Relaxed crystal structures

AuGa3O6 (P4/mbm), relaxed in r2SCAN:
{"group": "P4/mbm", "cell": {"a": 8.893, "c": 2.907}, "sites": [["Au", "2a", 0, 0, 0], ["Ga", "2d", 0, 0.5, 0], ["Ga", "4h", 0.2438, 0.7438, 0.5], ["O", "4h", 0.0958, 0.5958, 0.5], ["O", "8i", 0.1236, 0.1877, 0]]}

AuGa3O6 (P2/m), relaxed in r2SCAN:
{"group": "P2/m", "cell": {"a": 7.066, "b": 2.973, "c": 5.098, "beta": 96.18}, "sites": [["Au", "1d", 0.5, 0, 0], ["Ga", "1a", 0, 0, 0], ["Ga", "2n", 0.2209, 0.5, 0.4722], ["O", "2n", -0.0283, 0.5, 0.2541], ["O", "2m", 0.2607, 0, 0.1797], ["O", "2m", 0.3462, 0, 0.6502]]}

PtGa2TiO6 (P2/m), no spin, relaxed in r2SCAN:
{"group": "P2/m", "cell": {"a": 7.364, "b": 2.929, "c": 5.352, "beta": 103.45}, "sites": [["Pt", "1d", 0.5, 0, 0], ["Ti", "1a", 0, 0, 0], ["Ga", "2n", 0.2584, 0.5, 0.4258], ["O", "2n", 0.0012, 0.5, 0.2442], ["O", "2m", 0.2747, 0, 0.1589], ["O", "2m", 0.3352, 0, 0.6406]]}

AuGa3O6 (P2/m), relaxed in r2SCAN:
{"group": "P2/m", "cell": {"a": 13.767, "b": 3.004, "c": 5.667, "beta": 85.82}, "sites": [["Au", "2n", 0.3968, 0.5, -0.0391], ["Ga", "2m", 0.0736, 0, 0.7345], ["Ga", "2n", 0.145, 0.5, 0.2027], ["Ga", "2m", 0.2987, 0, 0.4712], ["O", "2m", 0.1449, 0, -0.0066], ["O", "2m", 0.1549, 0, 0.4582], ["O", "2n", 0.0027, 0.5, 0.2586], ["O", "2n", 0.287, 0.5, 0.23], ["O", "2n", 0.32, 0.5, 0.6629], ["O", "2n", 0.4781, 0.5, 0.2328]]}

AuGa3O6 (P2/m), relaxed in r2SCAN:
{"group": "P2/m", "cell": {"a": 10.401, "b": 3.08, "c": 4.735, "beta": 115.97}, "sites": [["Au", "1d", 0.5, 0, 0], ["Ga", "1a", 0, 0, 0], ["Ga", "2n", 0.1787, 0.5, 0.7152], ["O", "2n", 0.0713, 0.5, 0.2922], ["O", "2m", 0.1729, 0, 0.9164], ["O", "2n", 0.374, 0.5, 0.7683]]}

AuGa3O6 (P21/m), relaxed in r2SCAN:
{"group": "P2_1/m", "cell": {"a": 54.04, "b": 3.036, "c": 5.729, "beta": 99.74}, "sites": [["Ga", "2e", 0.0763, 0.25, 0.7467], ["Ga", "2e", 0.0365, 0.25, 0.1852], ["Ga", "2e", 0.0923, 0.75, 0.2582], ["Ga", "2e", 0.0204, 0.75, 0.6738], ["O", "2e", 0.0934, 0.25, 0.0506], ["O", "2e", 0.0194, 0.25, 0.8813], ["O", "2e", 0.0956, 0.25, 0.5063], ["O", "2e", 0.0172, 0.25, 0.4254], ["O", "2e", 0.0559, 0.75, 0.2233], ["O", "2e", 0.0569, 0.75, 0.7085], ["Ga", "2e", 0.1892, 0.75, 0.6787], ["Ga", "2e", 0.1492, 0.75, 0.1167], ["Ga", "2e", 0.205, 0.25, 0.191], ["Ga", "2e", 0.1332, 0.25, 0.6055], ["O", "2e", 0.2062, 0.75, -0.0172], ["O", "2e", 0.1321, 0.75, 0.8127], ["O", "2e", 0.2083, 0.75, 0.4372], ["O", "2e", 0.13, 0.75, 0.3573], ["O", "2e", 0.1686, 0.25, 0.1546], ["O", "2e", 0.1697, 0.25, 0.6407], ["Ga", "2e", 0.3027, 0.25, 0.6121], ["Ga", "2e", 0.2612, 0.25, 0.0451], ["Ga", "2e", 0.3165, 0.75, 0.1292], ["Ga", "2e", 0.2462, 0.75, 0.5362], ["O", "2e", 0.3203, 0.25, 0.9195], ["O", "2e", 0.2445, 0.25, 0.7412], ["O", "2e", 0.3198, 0.25, 0.3573], ["O", "2e", 0.2428, 0.25, 0.2896], ["O", "2e", 0.2805, 0.75, 0.0795], ["O", "2e", 0.2829, 0.75, 0.578], ["Au", "2e", 0.37, 0.25, 0.5113], ["O", "2e", 0.3659, 0.75, 0.269], ["O", "2e", 0.3683, 0.75, 0.7406], ["Au", "2e", 0.393, 0.75, 0.0529], ["O", "2e", 0.4214, 0.75, 0.8804], ["O", "2e", 0.4194, 0.75, 0.336], ["Au", "2e", 0.4479, 0.75, 0.1617], ["Au", "2e", 0.4718, 0.25, 0.7038], ["O", "2e", 0.4735, 0.75, 0.4729], ["O", "2e", 0.4744, 0.75, 0.9416]]}

AuGa3O6 (P2/m), relaxed in r2SCAN:
{"group": "P2/m", "cell": {"a": 8.93, "b": 3.077, "c": 4.754, "beta": 109.01}, "sites": [["Au", "1g", 0.5, 0, 0.5], ["Ga", "1a", 0, 0, 0], ["Ga", "2n", 0.1978, 0.5, 0.6654], ["O", "2n", 0.0773, 0.5, 0.2727], ["O", "2m", 0.1928, 0, 0.8701], ["O", "2n", 0.413, 0.5, 0.668]]}

AuGa3O6 (Pmna), relaxed in r2SCAN:
{"group": "Pmna", "cell": {"a": 6.063, "b": 4.552, "c": 8.542}, "sites": [["Ga", "2a", 0, 0, 0], ["Au", "2b", 0.5, 0, 0], ["Ga", "4g", 0.25, 0.4896, 0.25], ["O", "4h", 0, 0.7022, 0.2095], ["O", "8i", 0.2443, 0.2256, 0.0829]]}

AuGa3O6 (P21/m), relaxed in r2SCAN:
{"group": "P2_1/m", "cell": {"a": 14.705, "b": 3.035, "c": 5.703, "beta": 107.19}, "sites": [["Au", "2e", 0.3832, 0.75, 0.4135], ["Ga", "2e", 0.3003, 0.25, 0.8499], ["Ga", "2e", 0.139, 0.25, 0.2301], ["Ga", "2e", 0.0778, 0.75, 0.6952], ["O", "2e", 0.3861, 0.25, 0.1786], ["O", "2e", 0.3863, 0.25, 0.6533], ["O", "2e", 0.0759, 0.25, 0.8988], ["O", "2e", 0.0666, 0.25, 0.4521], ["O", "2e", 0.2075, 0.75, 0.2934], ["O", "2e", 0.2306, 0.75, 0.8015]]}

AuGa3O6 (Pmc21), relaxed in r2SCAN:
{"group": "Pmc2_1", "cell": {"a": 3.08, "b": 4.732, "c": 18.224}, "sites": [["Au", "2a", 0, 0.4262, 0.25], ["Ga", "2a", 0, 0.166, 0.0024], ["Ga", "2b", 0.5, 0.7078, 0.0946], ["Ga", "2b", 0.5, 0.6244, -0.09], ["O", "2b", 0.5, 0.3872, 0.0398], ["O", "2b", 0.5, 0.9442, -0.0352], ["O", "2a", 0, 0.9144, 0.091], ["O", "2a", 0, 0.4177, -0.0855], ["O", "2b", 0.5, 0.595, 0.1956], ["O", "2b", 0.5, 0.7368, -0.1925]]}

Au2O3 (Immm), no spin, relaxed in r2SCAN:
{"group": "Immm", "cell": {"a": 3.104, "b": 5.436, "c": 17.303}, "sites": [["Au", "4i", 0, 0, 0.085], ["Au", "4i", 0, 0, 0.3354], ["O", "4g", 0, 0.2389, 0], ["O", "8l", 0, 0.2612, 0.1697]]}

AuGa3O6 (P2/m), relaxed in r2SCAN+rVV10:
{"group": "P2/m", "cell": {"a": 8.704, "b": 3.074, "c": 4.76, "beta": 111.12}, "sites": [["Au", "1g", 0.5, 0, 0.5], ["Ga", "1a", 0, 0, 0], ["Ga", "2n", 0.2029, 0.5, 0.6815], ["O", "2n", 0.0773, 0.5, 0.2795], ["O", "2m", 0.201, 0, 0.8888], ["O", "2n", 0.4233, 0.5, 0.6847]]}

AuGa3O6 (P21/c), relaxed in r2SCAN:
{"group": "P2_1/c", "cell": {"a": 3.053, "b": 25.535, "c": 5.613, "beta": 91.7}, "sites": [["Au", "4e", 0.1741, 0.2075, 0.0415], ["Ga", "4e", 0.0026, 0.0766, 0.2304], ["Ga", "4e", 0.493, 0.0397, 0.7456], ["Ga", "4e", 0.4962, 0.664, 0.9801], ["O", "4e", 0.0074, 0.0006, 0.262], ["O", "4e", 0.0118, 0.6521, 0.2268], ["O", "4e", 0.0173, 0.1722, 0.7262], ["O", "4e", 0.4325, 0.2342, 0.3537], ["O", "4e", 0.4924, 0.0763, 0.0228], ["O", "4e", 0.4927, 0.5847, 0.0127]]}

AuGa3O6 (P2/m), relaxed in HSE06:
{"group": "P2/m", "cell": {"a": 9.196, "b": 3.069, "c": 4.753, "beta": 106.03}, "sites": [["Au", "1g", 0.5, 0, 0.5], ["Ga", "1a", 0, 0, 0], ["Ga", "2n", 0.1907, 0.5, 0.6429], ["O", "2n", 0.0765, 0.5, 0.2633], ["O", "2m", 0.1831, 0, 0.8451], ["O", "2n", 0.3986, 0.5, 0.633]]}

AuGa3O6 (P21/c), relaxed in HSE06:
{"group": "P2_1/c", "cell": {"a": 3.06, "b": 25.538, "c": 5.59, "beta": 91.83}, "sites": [["Au", "4e", 0.1722, 0.2076, 0.0429], ["Ga", "4e", 0.0034, 0.0768, 0.2308], ["Ga", "4e", 0.492, 0.0395, 0.7455], ["Ga", "4e", 0.4968, 0.6641, 0.9786], ["O", "4e", 0.0084, 0.0005, 0.2627], ["O", "4e", 0.0118, 0.6524, 0.2283], ["O", "4e", 0.0179, 0.1726, 0.7287], ["O", "4e", 0.4214, 0.2341, 0.3556], ["O", "4e", 0.4926, 0.0758, 0.0241], ["O", "4e", 0.4934, 0.5851, 0.0114]]}
